Relaxed point defects in GeSnCd2Li4O8 (Pm)

Each is one defect in a periodic cell, named by the atoms that it adds and removes. Nearby atoms may have rearranged, and its site needn't be the most stable one. Unless it was free, the lattice is the bulk crystal's, which may come from another functional.

One interstitial H atom (Cd8Ge4HLi16O32Sn4, charge +1), loosely relaxed in r2SCAN:
65
Lattice="-5.1717 6.792 5.5097 5.1717 6.792 -5.5097 -5.1805 6.792 -5.5537" pbc="T T T"
O -0.436 13.578 -10.391
Li -0.053 11.935 -9.278
Li -2.678 11.934 -7.374
O -0.725 12.133 -7.429
Li -2.649 15.228 -7.389
Cd -0.1 10.166 -6.675
O -3.423 13.587 -6.693
O 2.122 10.165 -6.467
Ge -0.195 13.557 -6.531
O -3.041 16.953 -6.463
O -3.026 10.228 -6.377
O -0.479 6.796 -4.858
O -5.466 13.577 -4.809
O -0.615 13.57 -4.819
Cd -2.677 6.792 -4.615
Cd 2.531 6.81 -4.54
O -5.831 10.171 -4.472
Sn -2.572 10.157 -4.452
O -0.603 10.172 -4.457
Sn 2.546 10.215 -4.544
Cd -2.822 13.562 -4.533
O -5.854 16.979 -4.465
Li -5.219 8.412 -3.765
Li -5.151 11.847 -3.777
Li -5.112 15.343 -3.768
Li -0.045 5.168 -3.719
Li -0.036 8.42 -3.706
Li -0.061 11.977 -3.746
O -3.298 4.977 -3.646
O 1.855 4.989 -3.607
O -3.299 8.57 -3.573
O 1.87 8.647 -3.608
O -3.267 15.45 -3.6
O -3.301 11.709 -3.536
O -5.947 12.196 -1.964
O -5.925 14.973 -1.956
Li -2.637 5.087 -1.876
O -5.831 8.214 -1.906
O -0.653 12.13 -1.883
O -0.708 5.351 -1.84
O -0.726 8.193 -1.843
Li -2.655 8.397 -1.763
Li -7.946 11.825 -1.836
Li -2.607 11.938 -1.805
Li -2.629 15.224 -1.839
Li -7.921 15.374 -1.742
Cd -5.23 10.216 -1.218
O -8.585 13.585 -1.223
Cd -0.065 3.388 -1.124
Cd -0.109 10.154 -1.102
Ge -5.21 13.577 -1.072
O -3.443 13.575 -1.136
Ge -0.024 13.579 -1.069
Ge -0.018 6.779 -1.034
O -3.516 6.646 -0.924
O -3.025 10.167 -0.925
H -3.412 6.232 -0.038
Sn -7.729 10.198 0.967
O -5.761 10.21 0.993
Sn -2.653 10.181 1.01
O -3.297 5.106 1.712
Li -5.231 8.394 1.763
Cd -2.092 6.88 1.961
O -3.335 8.628 1.972
O -5.859 8.222 3.633

One interstitial H atom (Cd8Ge4HLi16O32Sn4, charge -1), loosely relaxed in r2SCAN:
65
Lattice="-5.1717 6.792 5.5097 5.1717 6.792 -5.5097 -5.1805 6.792 -5.5537" pbc="T T T"
O -0.525 13.575 -10.396
Li 0.007 12.034 -9.237
Li -2.626 12.067 -7.391
O -0.682 12.239 -7.409
Li -2.704 15.267 -7.327
Cd -0.155 10.21 -6.734
O -2.89 10.32 -6.64
O -3.433 13.628 -6.605
O 2.095 10.19 -6.488
Ge -0.114 13.595 -6.416
O -3.065 17.018 -6.432
O -0.387 6.793 -4.875
O -5.601 13.574 -4.811
Cd -2.612 6.956 -4.663
O -0.54 13.588 -4.696
Cd 2.458 6.823 -4.649
Sn -2.516 9.915 -4.634
O -5.92 10.139 -4.475
O -0.471 10.244 -4.521
Sn 2.45 10.194 -4.546
Cd -2.753 13.482 -4.467
O -5.804 17.022 -4.388
Li -5.178 11.814 -3.758
O -3.236 5.062 -3.66
Li -0.075 5.186 -3.694
Li -5.419 8.376 -3.658
Li -0.025 8.479 -3.724
O -3.264 11.559 -3.695
Li -0.065 11.943 -3.7
Li -5.188 15.247 -3.748
O 1.832 5.062 -3.591
O 1.878 8.597 -3.584
O -3.29 15.425 -3.648
O -3.642 8.062 -3.094
H -3.693 7.362 -2.402
O -5.89 14.98 -1.954
Li -2.641 11.881 -1.913
O -5.86 12.117 -1.909
O -0.721 12.175 -1.873
Li -7.832 15.261 -1.86
Li -2.64 15.264 -1.869
Li -2.658 5.154 -1.82
O -0.699 5.374 -1.817
O -0.675 8.251 -1.82
Li -7.822 11.92 -1.847
O -5.977 8.247 -1.69
Li -2.539 8.538 -1.619
O -8.63 13.584 -1.204
O -3.423 13.572 -1.245
Cd -5.175 10.182 -1.138
Cd -0.095 10.243 -1.073
Ge -5.199 13.571 -1.12
Ge -0.052 13.609 -1.057
Cd 0.073 3.424 -1.038
Ge -0.019 6.803 -1.007
O -3.488 6.737 -0.913
O -2.96 10.231 -0.82
Sn -7.758 10.226 0.99
Cd -2.592 6.794 1.124
O -5.786 10.223 1.062
Sn -2.599 10.247 1.128
Li -5.251 8.46 1.826
O -3.337 8.636 1.925
O -3.313 4.97 1.955
O -5.868 8.28 3.673
